Relaxed surfaces of Al2MgSiN4 (Pmn21)

Miller indices refer to the conventional cell with roughly a = 6.3 Å, b = 5.3 Å, c = 5.0 Å. A slab's termination, or an adsorbate's site, needn't be the most stable one. Unless it was free, the lattice is the bulk crystal's, which may come from another functional.

A (310) slab (24 Al, 12 Mg, 48 N and 12 Si atoms), relaxed in r2SCAN+rVV10 with the first 37 atoms held:
96
Lattice="4.9755 0 0 0 17.1761 0 0 0 26.2338" pbc="T T F"
Mg 2.538 10.263 11.077
N 0.419 10.358 11.114
N 3.096 15.005 11.063
Al 0.002 14.946 11.24
N 0.608 7.252 11.393
Al 2.49 7.174 11.563
Si 4.963 11.949 11.744
N 3.218 12.069 11.791
N 0.73 3.945 11.975
Si 2.475 4.065 12.022
Al 0.002 8.84 12.203
N 3.096 8.762 12.373
Al 2.49 1.068 12.526
N 0.608 1.009 12.703
N 2.907 5.656 12.652
Mg 0.051 5.751 12.689
N 3.096 2.78 13.021
Mg 2.538 15.214 13.035
N 0.419 15.309 13.073
Al 0.002 2.721 13.199
N 0.608 12.203 13.352
Al 2.49 12.125 13.521
Si 4.963 16.899 13.702
N 3.218 17.019 13.75
N 0.73 8.896 13.933
Si 2.475 9.016 13.981
Al 0.002 13.791 14.162
N 3.096 13.712 14.331
Al 2.49 6.018 14.484
N 2.907 10.607 14.61
Mg 0.051 10.702 14.648
N 0.608 5.959 14.662
Mg 2.538 2.988 14.994
N 0.419 3.083 15.031
N 3.096 7.73 14.98
Al 0.002 7.672 15.157
N 0.608 17.154 15.31
Mg 2.464 0.456 7.193
N 0.458 0.46 7.259
N 0.624 14.534 7.464
N 3.225 2.168 7.915
Al 2.325 14.485 7.871
Si 4.818 1.766 8.06
N 0.72 11.227 8.119
Al 0.028 16.077 8.198
Si 2.293 11.4 8.438
N 3.108 16.052 8.43
Mg 0.014 13.042 8.615
N 0.622 8.271 8.793
N 2.936 12.932 8.757
Al 2.39 8.367 8.861
N 3.126 10.045 9.033
Mg 2.508 5.247 9.114
N 0.481 5.398 9.215
Al 0.025 9.959 9.217
N 0.633 2.348 9.443
Al 2.502 2.251 9.601
Si 0.037 6.937 9.746
N 3.239 7.084 9.798
N 0.728 16.178 10.028
Si 2.465 16.314 10.064
Al 0.01 3.944 10.226
N 3.108 3.816 10.422
Al 2.469 13.319 10.626
N 2.913 0.712 10.696
N 0.598 13.225 10.731
Mg 0.061 0.801 10.75
Al 2.486 17.092 15.46
Si 4.949 4.664 15.656
N 3.218 4.792 15.688
N 0.747 13.83 15.88
Si 2.493 13.971 15.952
Al 4.969 1.576 16.121
N 3.091 1.457 16.278
Al 2.513 11 16.514
N 2.912 15.551 16.539
Mg 0.036 15.624 16.621
N 0.639 10.938 16.718
Al 4.887 12.615 16.921
N 3.108 12.702 16.941
N 0.462 8.051 17
Mg 2.517 7.909 17.112
N 0.636 4.933 17.279
Si 4.787 9.578 17.313
Al 2.533 4.848 17.523
N 3.209 9.74 17.61
N 0.74 1.634 17.879
Si 2.513 1.776 17.936
Al 4.824 6.479 17.869
N 3.121 6.416 18.253
Al 2.35 16.085 18.258
N 2.962 3.316 18.447
Mg 0 3.426 18.53
N 0.622 15.796 18.548
Al 4.906 0.241 18.785
N 3.126 0.425 18.88

A (211) slab (20 Al, 10 Mg, 40 N and 10 Si atoms), relaxed in r2SCAN+rVV10 with the first 32 atoms held:
80
Lattice="7.287 0 0 -0.4925 9.6321 0 0 0 27.1559" pbc="T T F"
Al 5.992 1.952 11.505
Si 4.102 4.332 11.518
Al 2.103 6.757 11.492
Mg 0.102 9.161 11.508
Al 2.99 1.489 11.885
Mg 1.035 3.86 11.929
Al 6.387 6.316 11.898
Si 4.409 8.758 11.858
N 3.872 0.13 12.842
N 5.364 7.638 12.831
N 1.99 2.484 13.124
N -0.017 5.179 13.111
N 4.283 4.483 13.245
N 6.447 2.232 13.344
N 2.109 7.043 13.348
N 0.393 9.532 13.513
Si 0.704 1.589 13.903
Al 5.992 4.013 13.877
Mg 3.992 6.417 13.892
Al 2.103 8.841 13.89
Si 1.012 6.014 14.242
Mg 4.925 1.116 14.313
Al 2.99 3.573 14.283
Al 6.387 8.377 14.27
N 1.967 4.894 15.215
N -0.017 7.018 15.227
N 3.872 2.435 15.495
N 5.387 9.373 15.509
N 0.885 1.739 15.629
N 5.999 4.299 15.733
N 2.557 9.12 15.728
N 4.283 6.788 15.898
Mg 0.277 8.936 7.46
N 0.112 0.94 8.344
N 1.616 7.818 8.442
N 2.177 2.946 8.643
N 6.11 7.813 8.623
N 4.343 0.267 8.653
N 0.317 5.353 8.813
Mg 3.818 2.058 9.148
Al 5.559 9.564 9.079
Si 0.273 7.045 9.163
Al 1.853 4.543 9.257
Si 1.068 1.857 9.366
Mg 4.531 6.88 9.427
Al 2.514 9.004 9.486
Al 6.498 4.333 9.722
N 2.003 0.766 10.468
N -0.03 2.862 10.452
N 5.309 5.29 10.708
N 3.394 7.887 10.784
N 0.403 7.19 10.935
N 6.013 0.168 11.024
N 2.55 4.976 10.968
N 4.302 2.665 11.132
Al 2.603 1.273 16.239
Mg 0.584 3.693 16.185
Al 5.978 6.077 16.249
Si 4.103 8.475 16.25
Mg 1.035 8.028 16.646
Al 6.873 0.842 16.669
Si 4.878 3.279 16.651
Al 3.038 5.628 16.656
N 5.79 2.129 17.65
N 3.843 4.274 17.618
N 2.019 6.631 17.904
N 0.013 9.352 17.887
N 6.481 6.432 18.042
N 4.329 8.589 18.023
N 2.582 1.606 18.07
N 0.822 4.099 18.306
Al 6.051 8.14 18.338
Al 2.512 3.357 18.38
Si 0.658 5.79 18.576
Mg 4.309 0.814 18.824
Al 7.017 2.702 18.916
Al 2.835 7.917 18.904
Si 1.509 0.595 19.141
N 2.243 9.265 19.821
N 0.487 1.596 20.008

A (101) slab (12 Al, 6 Mg, 24 N and 6 Si atoms), relaxed in r2SCAN+rVV10 with the first 16 atoms held:
48
Lattice="5.3239 0 0 0 8.0421 0 0 0 25.3978" pbc="T T F"
Mg 4.463 3.99 11.069
Mg 0.861 8.011 11.069
N 1.081 3.569 11.603
N 4.243 7.591 11.603
Al 3.554 1.246 12.014
Al 1.77 5.267 12.014
N 1.78 1.004 12.594
N 3.544 5.025 12.594
Si 0.952 2.49 12.974
Si 4.372 6.511 12.974
N 4.565 2.223 13.313
N 0.759 6.244 13.313
Al 3.554 3.715 13.958
Al 1.77 7.736 13.958
N 1.78 3.207 14.329
N 3.544 7.228 14.329
Mg 0.87 2.831 7.278
Mg 4.454 6.852 7.278
N 4.259 2.604 7.634
N 1.065 6.625 7.634
Al 1.777 0.082 8.291
Al 3.547 4.104 8.291
N 3.57 0.012 8.667
N 1.753 4.034 8.667
Si 4.352 1.538 8.978
Si 0.972 5.559 8.978
N 0.776 1.283 9.319
N 4.548 5.304 9.319
Al 1.756 2.749 10.09
Al 3.568 6.77 10.09
N 3.549 2.258 10.359
N 1.775 6.279 10.359
Mg 4.466 0.892 15.061
Mg 0.858 4.913 15.061
N 1.106 0.537 15.456
N 4.218 4.558 15.456
Al 1.76 2.205 15.993
Al 3.564 6.226 15.993
N 3.57 2.043 16.554
N 1.754 6.064 16.554
Si 4.387 3.554 16.916
Si 0.937 7.575 16.916
N 0.769 3.339 17.086
N 4.555 7.36 17.086
Al 3.442 0.601 17.708
Al 1.882 4.622 17.708
N 1.754 0.32 18.168
N 3.57 4.341 18.168

A (103) slab (28 Al, 14 Mg, 56 N and 14 Si atoms), relaxed in r2SCAN+rVV10 with the first 42 atoms held:
112
Lattice="5.3239 0 0 0 19.5968 0 0 0 25.2856" pbc="T T F"
N 1.081 9.613 10.669
N 4.243 19.411 10.669
Si 0.952 3.059 10.752
Si 4.372 12.857 10.752
N 1.78 1.545 10.997
N 3.544 11.344 10.997
N 4.565 2.949 11.17
Al 3.554 4.574 11.166
N 0.759 12.748 11.17
Al 1.77 14.373 11.166
Mg 0.861 6.098 11.616
Mg 4.463 15.897 11.616
N 1.78 4.257 11.709
N 3.544 14.055 11.709
Al 3.554 7.647 11.972
Al 1.77 17.445 11.972
N 4.243 5.926 12.273
N 1.081 15.724 12.273
Si 0.952 9.17 12.357
Si 4.372 18.968 12.357
N 1.78 7.657 12.601
N 3.544 17.455 12.601
Al 1.77 0.887 12.77
N 4.565 9.06 12.774
Al 3.554 10.685 12.77
N 0.759 18.859 12.774
Mg 4.463 2.411 13.22
Mg 0.861 12.21 13.22
N 3.544 0.57 13.313
N 1.78 10.368 13.313
Al 1.77 3.96 13.577
Al 3.554 13.758 13.577
N 1.081 2.239 13.877
N 4.243 12.037 13.877
Si 4.372 5.483 13.961
Si 0.952 15.281 13.961
N 3.544 3.969 14.205
N 1.78 13.768 14.205
N 0.759 5.373 14.379
Al 1.77 6.998 14.374
N 4.565 15.172 14.379
Al 3.554 16.797 14.374
N 4.229 7.095 7.417
N 1.095 16.894 7.417
Al 3.6 8.713 7.473
Al 1.724 18.511 7.473
N 1.837 8.975 7.821
N 3.487 18.773 7.821
N 0.769 0.526 7.935
N 4.555 10.324 7.935
Si 4.401 0.518 7.966
Al 1.789 2.129 7.972
Si 0.923 10.317 7.966
Al 3.535 11.927 7.972
Mg 4.473 3.725 8.333
Mg 0.851 13.523 8.333
N 3.583 1.896 8.492
N 1.741 11.694 8.492
N 1.071 3.51 9.007
Al 1.8 5.211 9.018
Si 4.384 6.723 9.024
N 4.253 13.308 9.007
Al 3.524 15.009 9.018
Si 0.94 16.521 9.024
N 3.573 5.182 9.372
N 1.751 14.98 9.372
N 0.762 6.593 9.571
Al 1.76 8.193 9.563
N 4.562 16.391 9.571
Al 3.564 17.992 9.563
N 3.542 7.905 10.069
N 1.782 17.704 10.069
Mg 4.428 9.711 10.216
Mg 0.895 19.509 10.216
Al 3.561 1.548 10.464
Al 1.763 11.346 10.464
N 3.552 6.694 14.851
Mg 4.488 8.483 14.868
N 1.771 16.493 14.851
Mg 0.836 18.282 14.868
Al 3.583 0.291 15.196
Al 1.74 10.089 15.196
N 1.097 8.389 15.401
N 4.227 18.187 15.401
Si 0.99 1.822 15.639
Si 4.334 11.621 15.639
N 1.775 0.272 15.788
N 3.549 10.071 15.788
N 4.586 1.742 15.947
N 0.738 11.54 15.947
Al 3.62 3.414 15.959
Al 1.704 13.213 15.959
N 1.952 2.869 16.626
N 3.372 12.667 16.626
Al 3.683 6.328 16.818
Al 1.641 16.127 16.818
Mg 1.023 4.738 16.875
Mg 4.301 14.537 16.875
N 4.364 4.661 17.015
N 0.96 14.459 17.015
N 1.902 6.554 17.237
Si 1.001 8.014 17.167
N 3.422 16.353 17.237
Si 4.323 17.813 17.167
Al 3.456 9.075 17.382
Al 1.868 18.874 17.382
N 4.656 7.795 17.458
N 0.668 17.594 17.458
Mg 3.46 1.525 17.679
Mg 1.864 11.324 17.679
N 1.795 9.347 17.978
N 3.529 19.146 17.978

A (102) slab (20 Al, 10 Mg, 40 N and 10 Si atoms), relaxed in r2SCAN+rVV10 with the first 29 atoms held:
80
Lattice="5.3239 0 0 0 13.5807 0 0 0 25.8875" pbc="T T F"
N 1.78 4.021 11.127
Si 4.372 12.674 11.193
Mg 0.861 5.86 11.252
N 3.544 11.142 11.258
N 0.759 12.516 11.595
Al 1.77 0.549 11.783
Al 3.554 7.356 11.79
N 4.243 5.611 11.885
N 3.544 0.17 12.285
Mg 4.463 2.01 12.41
N 1.78 7.291 12.415
Si 0.952 8.823 12.351
N 4.565 8.665 12.753
Al 1.77 3.505 12.947
Al 3.554 10.279 12.941
N 1.081 1.761 13.042
N 1.78 9.9 13.442
Si 4.372 4.972 13.508
N 3.544 3.44 13.573
Mg 0.861 11.739 13.567
N 0.759 4.814 13.91
Al 1.77 6.428 14.098
Al 3.554 13.235 14.104
N 4.243 11.49 14.199
N 3.544 6.049 14.6
Si 0.952 1.121 14.666
Mg 4.463 7.888 14.725
N 1.78 13.17 14.73
N 4.565 0.963 15.068
N 4.233 7.692 7.303
Al 3.607 9.309 7.362
N 4.008 1.148 7.69
N 4.558 10.941 7.75
Mg 4.444 3.254 7.765
N 1.845 9.458 7.863
Si 0.928 10.841 7.925
Al 3.574 12.735 8.125
N 1.011 3.633 8.399
Al 1.739 5.258 8.561
N 1.77 12.153 8.589
Mg 0.647 0.396 8.663
Si 4.358 6.86 8.731
N 3.562 5.239 8.836
N 0.754 6.664 9.267
Al 1.758 8.274 9.358
Al 3.526 1.39 9.5
N 4.281 13.292 9.69
Si 0.944 2.97 9.977
N 3.507 7.859 9.991
N 1.749 1.427 10.102
Mg 4.43 9.677 10.168
N 4.538 2.777 10.414
Al 3.573 4.405 10.556
Al 1.792 11.314 10.577
N 1.08 9.52 10.697
Al 3.525 2.535 15.196
Al 1.736 9.369 15.239
N 1.102 7.597 15.403
N 1.776 2.208 15.808
Mg 0.922 4.072 15.783
N 3.545 9.275 15.93
Si 4.348 10.839 15.859
N 0.749 10.729 16.22
N 4.305 3.818 16.371
Al 3.623 5.543 16.396
Al 1.743 12.431 16.419
N 3.397 11.758 16.988
Si 1.005 7.062 17.101
N 1.878 5.458 17.187
Mg 4.489 13.444 17.164
N 4.646 6.758 17.387
Al 3.503 8.134 17.396
Al 1.569 1.666 17.694
N 1.059 13.537 17.695
Si 4.367 3.167 17.908
Mg 1.896 10.279 17.851
N 1.841 8.24 18.055
Al 1.832 4.114 18.436
N 2.967 2.669 18.556
N 0.475 2.995 18.618

A (203) slab (28 Al, 14 Mg, 56 N and 14 Si atoms), relaxed in r2SCAN+rVV10 with the first 44 atoms held:
112
Lattice="5.3239 0 0 0 21.408 0 0 0 24.5144" pbc="T T F"
Al 1.77 2.546 10.373
Mg 0.861 7.883 10.42
Al 1.77 13.266 10.382
Si 0.952 18.617 10.364
N 4.565 18.416 10.746
N 3.544 2.115 10.831
N 4.243 7.568 11.022
N 3.544 13.134 10.996
Al 3.554 9.312 11.116
Si 4.372 14.663 11.098
Al 3.554 20.001 11.108
Mg 4.463 3.93 11.154
N 0.759 14.463 11.481
N 1.78 19.569 11.565
N 1.78 9.18 11.731
N 1.081 3.614 11.756
Al 1.77 5.359 11.85
Si 0.952 10.71 11.832
Al 1.77 16.047 11.842
Mg 0.861 21.385 11.888
N 4.565 10.509 12.215
N 3.544 15.616 12.3
N 3.544 5.227 12.465
N 4.243 21.069 12.49
Al 3.554 1.405 12.584
Si 4.372 6.756 12.567
Al 3.554 12.094 12.576
Mg 4.463 17.431 12.623
N 0.759 6.556 12.949
N 1.78 11.662 13.034
N 1.78 1.273 13.199
N 1.081 17.115 13.224
Si 0.952 2.803 13.301
Al 1.77 8.14 13.31
Al 1.77 18.86 13.318
Mg 0.861 13.478 13.357
N 4.565 2.602 13.683
N 3.544 7.709 13.768
N 3.544 18.728 13.933
Al 3.554 4.187 14.045
N 4.243 13.162 13.958
Si 4.372 20.258 14.035
Mg 4.463 9.524 14.091
Al 3.554 14.906 14.053
N 1.638 21.207 7.178
N 1.041 5.84 7.282
N 1.729 11.465 7.303
Al 2.074 19.381 7.427
Mg 0.962 1.789 7.469
Al 1.697 7.411 7.686
Si 0.975 12.83 7.697
N 3.458 18.288 7.799
N 4.679 13.056 7.865
N 4.365 1.989 8.076
N 3.467 7.553 8.056
Mg 4.616 19.944 8.132
Al 3.591 3.548 8.425
Al 3.611 14.323 8.397
N 0.733 8.832 8.506
Si 4.368 8.859 8.458
N 1.833 14.068 8.586
N 1.778 3.479 8.703
Si 0.946 5.042 8.759
Al 1.769 10.467 8.77
N 1.044 19.458 8.924
Mg 0.86 15.792 9.059
Al 1.813 21.171 9.056
N 4.568 4.866 9.274
N 3.545 10.029 9.343
N 4.236 15.588 9.546
Al 3.516 17.414 9.467
Si 4.395 1.186 9.594
Al 3.563 6.419 9.603
Mg 4.456 11.834 9.558
N 3.595 21.057 9.565
N 0.783 0.975 10.033
N 1.776 6.024 10.038
N 1.086 11.514 10.266
N 1.796 17.088 10.252
N 0.766 20.006 14.459
N 1.792 3.637 14.558
N 1.073 9.279 14.653
N 1.786 14.749 14.686
Al 1.748 0.198 14.805
Al 1.698 10.997 14.789
Si 1.052 16.328 14.828
N 4.664 16.192 15.198
N 3.557 21.268 15.204
Mg 4.335 1.722 15.487
N 4.136 5.215 15.534
Al 3.558 6.959 15.535
N 3.462 10.902 15.469
Mg 1.001 5.278 15.57
Si 4.334 12.453 15.595
Al 3.783 17.909 15.583
N 0.685 12.146 15.855
Al 1.841 13.48 16.044
N 2.107 17.08 16.039
Si 0.85 8.349 16.094
N 0.757 0.886 16.24
N 1.851 7.058 16.176
Al 1.577 2.656 16.486
N 4.543 8.28 16.508
Mg 1.166 18.749 16.484
Al 4.828 20.828 16.478
Al 3.289 9.546 16.717
N 3.512 13.53 16.675
Mg 3.504 15.547 16.732
Si 4.33 4.038 16.803
N 4.581 19.056 16.844
N 3.335 2.74 16.9
N 0.589 3.995 17.19

A (321) slab (28 Al, 14 Mg, 56 N and 14 Si atoms), relaxed in r2SCAN+rVV10 with the first 48 atoms held:
112
Lattice="9.6447 0 0 -2.1947 11.0703 0 0 0 27.1462" pbc="T T F"
N 5.545 7.299 11.237
N 2.644 8.299 11.255
Mg 6.949 10.602 11.309
Al 6.354 0.735 11.443
N 2.752 5.478 11.653
Al 4.446 8.768 11.698
N 0.304 3.699 11.756
N 0.227 6.768 11.766
N 7.298 5.183 11.947
Mg 1.607 10.047 11.863
N 7.726 1.868 12.148
Si 1.923 6.945 12.126
Al -0.86 8.25 12.214
N 4.63 3.169 12.285
Al -0.551 5.217 12.494
Si 6.327 6.497 12.573
N 5.173 0.192 12.805
N 2.272 1.192 12.823
Mg 6.577 3.496 12.876
Al 3.787 4.699 13.011
N 0.185 9.442 13.22
Al 4.074 1.661 13.265
N 7.382 7.663 13.324
N 7.305 10.732 13.334
Mg 1.235 2.94 13.43
N 4.731 9.147 13.514
N 5.16 5.832 13.716
Si -0.644 10.908 13.694
Al 8.412 1.143 13.782
N 2.063 7.133 13.853
Al 6.527 9.18 14.062
Si 3.76 10.461 14.14
N 2.606 4.156 14.372
N -0.295 5.156 14.39
Mg 4.01 7.459 14.444
Al 1.221 8.662 14.578
N -0.187 2.335 14.788
Al 1.507 5.625 14.833
N 7.01 0.556 14.891
N 6.933 3.625 14.901
Mg -1.332 6.904 14.998
N 4.359 2.04 15.082
Si 8.629 3.802 15.261
Al 5.845 5.107 15.349
N 2.593 9.795 15.284
N 1.691 0.026 15.42
Al 6.155 2.073 15.629
Si 3.388 3.354 15.708
Mg 6.739 9.605 7.342
N -1.269 10.431 8.118
N 7.809 0.339 8.17
N 5.563 8.611 8.581
Al 9.508 0.657 8.741
Mg 6.852 2.078 8.727
N 3.12 10.037 8.668
N 0.61 8.302 8.85
Si 4.812 10.08 9.007
N 7.514 6.32 9.246
Al 4.329 0.302 9.292
Si -0.405 9.597 9.329
Al 2.209 8.69 9.423
N 8.094 3.284 9.651
N 5.242 4.333 9.731
Mg -0.336 6.844 9.71
Al 6.681 7.829 9.796
Al 7.037 4.76 10.001
N 5.344 1.558 10.075
N 2.817 2.786 10.208
Mg 4.369 6.02 10.228
N 0.662 10.801 10.176
N 0.237 1.235 10.428
Si 4.518 3.045 10.509
N -1.535 8.966 10.596
N 4.969 10.287 10.773
Al 2.026 1.253 10.876
Si 8.854 2.557 10.939
Al 1.836 4.099 10.882
Mg 3.65 0.341 15.912
N 0.067 8.106 15.948
N 6.785 9.082 15.97
Al 0.843 1.525 16.124
N 4.42 4.526 16.447
N 6.884 6.274 16.354
Al -1.061 9.561 16.392
N 4.36 7.578 16.463
Mg 5.78 10.809 16.517
N 1.749 5.966 16.734
N 2.207 2.706 16.856
Al 3.566 6.017 16.908
Si 6.066 7.728 16.893
Al 3.264 9.009 16.938
N 8.745 4.011 17.084
Si 0.78 7.333 17.368
N 9.313 0.987 17.484
N 6.455 1.979 17.511
Al 8.067 5.692 17.586
Al 8.195 2.372 17.699
Mg 1.054 4.273 17.655
N 1.89 8.483 18.047
N 4.319 10.221 17.955
N 4.046 0.53 18.102
Si 5.746 0.646 18.232
N -0.718 10.017 18.187
Al 2.687 1.779 18.39
N -0.429 6.753 18.438
Al 1.032 9.979 18.482
N 6.181 7.872 18.565
Si 0.465 0.258 18.969
Al 5.595 9.484 19.098
Mg -1.61 8.404 19.196
N 1.449 1.501 19.566
N 6.884 10.362 19.885

A (011) slab (24 Al, 12 Mg, 48 N and 12 Si atoms), relaxed in r2SCAN+rVV10 with the first 36 atoms held:
96
Lattice="6.3182 0 0 0 14.574 0 0 0 25.2416" pbc="T T F"
Si 3.159 3.185 10.811
Mg 0 3.295 10.795
Si 3.159 10.472 10.811
Mg 0 10.582 10.795
N 1.402 0.017 11.217
N 4.917 0.017 11.217
N 1.402 7.304 11.217
N 4.917 7.304 11.217
Si 0 6.275 11.329
Si 0 13.562 11.329
Mg 3.159 6.252 11.438
Mg 3.159 13.539 11.438
N 1.757 3.004 11.83
N 4.561 3.004 11.83
N 1.757 10.291 11.83
N 4.561 10.291 11.83
Al 1.588 1.295 12.599
Al 4.73 1.295 12.599
Al 1.588 8.581 12.599
Al 4.73 8.581 12.599
N 0 5.32 12.812
N 0 12.607 12.812
Al 1.571 4.297 13.198
Al 4.747 4.297 13.198
Al 1.571 11.584 13.198
Al 4.747 11.584 13.198
N 3.159 5.297 13.26
N 3.159 12.584 13.26
N 3.159 0.84 13.594
N 0 1.288 13.601
N 3.159 8.127 13.594
N 0 8.575 13.601
Si 3.159 6.583 14.446
Mg 0 6.693 14.43
Si 3.159 13.87 14.446
Mg 0 13.98 14.43
Si 3.159 0.148 7.335
Mg 0 0.109 7.479
N 1.451 3.856 7.633
N 4.868 3.856 7.633
N 1.429 11.1 7.642
N 4.889 11.1 7.642
Mg 3.159 2.917 7.697
Mg 3.159 10.209 7.832
Si 0 3.206 7.972
Si 0 10.357 7.963
N 1.777 14.159 8.164
N 4.542 14.159 8.164
N 2.474 6.839 8.498
N 3.845 6.839 8.498
Al 1.676 5.164 8.916
Al 4.642 5.164 8.916
Al 1.609 12.416 8.928
Al 4.709 12.416 8.928
N 0 1.771 9.004
N 0 9.039 9.076
Al 1.606 0.889 9.614
Al 4.712 0.889 9.614
N 3.159 1.879 9.584
Al 1.637 8.184 9.574
Al 4.681 8.184 9.574
N 3.159 9.242 9.621
N 0 5.237 9.857
N 0 12.488 9.918
N 3.159 4.68 9.993
N 3.159 12.043 9.951
N 1.407 3.372 14.812
N 4.911 3.372 14.812
N 1.347 10.791 14.931
N 4.971 10.791 14.931
Si 0 2.394 14.968
Si 0 9.706 14.993
Mg 3.159 2.328 15.219
N 1.751 13.753 15.336
N 4.567 13.753 15.336
N 1.753 6.33 15.455
N 4.566 6.33 15.455
Mg 3.159 10.111 15.698
Al 1.549 4.634 16.267
Al 4.769 4.634 16.267
Al 1.487 12.171 16.336
Al 4.831 12.171 16.336
N 0 8.616 16.372
N 0 1.445 16.547
Al 1.614 7.797 16.585
Al 4.704 7.797 16.585
Al 1.39 0.147 16.831
Al 4.928 0.147 16.831
N 3.159 3.886 17.019
N 3.159 8.541 16.977
N 3.159 11.827 16.975
N 3.159 1.053 17.15
N 0 4.632 17.236
N 0 13.205 17.189
Si 3.159 2.546 18.049
Mg 0 2.889 18.048

A (302) slab (28 Al, 14 Mg, 56 N and 14 Si atoms), relaxed in r2SCAN+rVV10 with the first 47 atoms held:
112
Lattice="5.3239 0 0 0 19.5571 0 0 0 27.002" pbc="T T F"
Mg 4.463 3.901 11.179
N 3.544 16.289 11.273
N 4.565 13.399 11.417
Al 1.77 10.792 11.543
Al 3.554 1.024 11.556
N 1.081 3.383 11.618
N 3.544 10.22 11.805
Si 4.372 17.668 11.941
Mg 0.861 7.841 11.982
N 1.78 0.671 12.077
N 0.759 17.338 12.22
Al 3.554 14.732 12.346
Al 1.77 4.964 12.36
N 4.243 7.323 12.421
N 1.78 14.16 12.609
Si 0.952 2.051 12.745
Mg 4.463 11.781 12.786
N 3.544 4.611 12.88
N 4.565 1.721 13.024
Al 3.554 8.904 13.163
N 1.081 11.263 13.225
Al 1.77 18.671 13.15
N 3.544 18.1 13.412
Si 4.372 5.991 13.549
Mg 0.861 15.721 13.59
N 1.78 8.551 13.684
N 0.759 5.661 13.828
Al 3.554 3.054 13.954
Al 1.77 12.844 13.967
N 4.243 15.203 14.029
N 1.78 2.483 14.216
Mg 4.463 0.104 14.393
Si 0.952 9.931 14.352
N 3.544 12.491 14.488
N 4.565 9.601 14.632
Al 1.77 6.994 14.757
Al 3.554 16.784 14.771
N 1.081 19.142 14.832
N 3.544 6.423 15.02
Mg 0.861 4.044 15.197
Si 4.372 13.871 15.156
N 1.78 16.431 15.291
N 0.759 13.541 15.435
Al 1.77 1.167 15.575
N 4.243 3.525 15.636
Al 3.554 10.934 15.561
N 1.78 10.362 15.823
Mg 1.015 2.913 7.438
N 4.326 3.092 7.445
N 3.679 0.289 7.952
Mg 4.412 7.182 8.211
N 1.058 7.107 8.277
Si 4.371 1.674 8.516
Al 3.596 4.092 8.705
N 1.778 4.323 8.803
N 0.708 1.605 9.026
Mg 0.806 11.402 9.03
N 4.188 11.154 9.188
Al 3.026 18.786 9.154
Si 1.003 5.724 9.342
N 1.532 17.82 9.406
Al 1.741 8.25 9.463
Mg 5.069 16.472 9.453
N 3.565 8.34 9.641
N 4.544 5.501 9.657
Al 1.684 2.751 9.999
N 1.04 15.089 10.024
N 3.527 2.441 10.07
Al 3.551 12.529 10.19
Mg 0.657 19.476 10.18
Si 4.301 9.803 10.261
N 0.771 9.505 10.451
N 1.761 12.351 10.464
Al 1.841 16.609 10.747
Al 3.607 6.763 10.788
N 4.108 18.964 10.787
N 1.769 6.341 10.853
Si 0.937 13.833 11.103
Si 0.948 17.819 15.97
N 3.573 0.814 16.092
Mg 4.474 7.941 16.089
Al 1.806 14.878 16.318
N 4.569 17.455 16.291
N 1.113 7.5 16.394
Al 3.571 5.074 16.461
N 3.53 14.305 16.599
Si 4.405 2.227 16.831
N 0.776 1.941 16.942
N 1.753 4.788 16.938
Mg 0.844 11.839 16.886
Al 3.47 18.795 16.98
Al 1.766 9.034 17.25
N 4.191 11.47 17.215
N 1.791 18.264 17.421
Si 0.95 6.205 17.619
N 4.565 5.98 17.74
Al 1.884 3.12 17.762
N 3.575 8.77 17.772
Mg 4.44 15.746 17.797
Al 3.561 13.015 18.07
N 1.237 15.437 18.071
N 3.55 2.702 18.199
Si 4.379 10.184 18.446
N 0.772 9.957 18.525
Al 3.451 7.116 18.603
N 1.774 12.713 18.661
Al 1.995 17 18.682
Si 0.77 14.018 18.907
N 1.769 6.731 18.996
N 4.508 14.079 19.209
Al 1.909 11.007 19.443
N 3.598 10.715 19.837
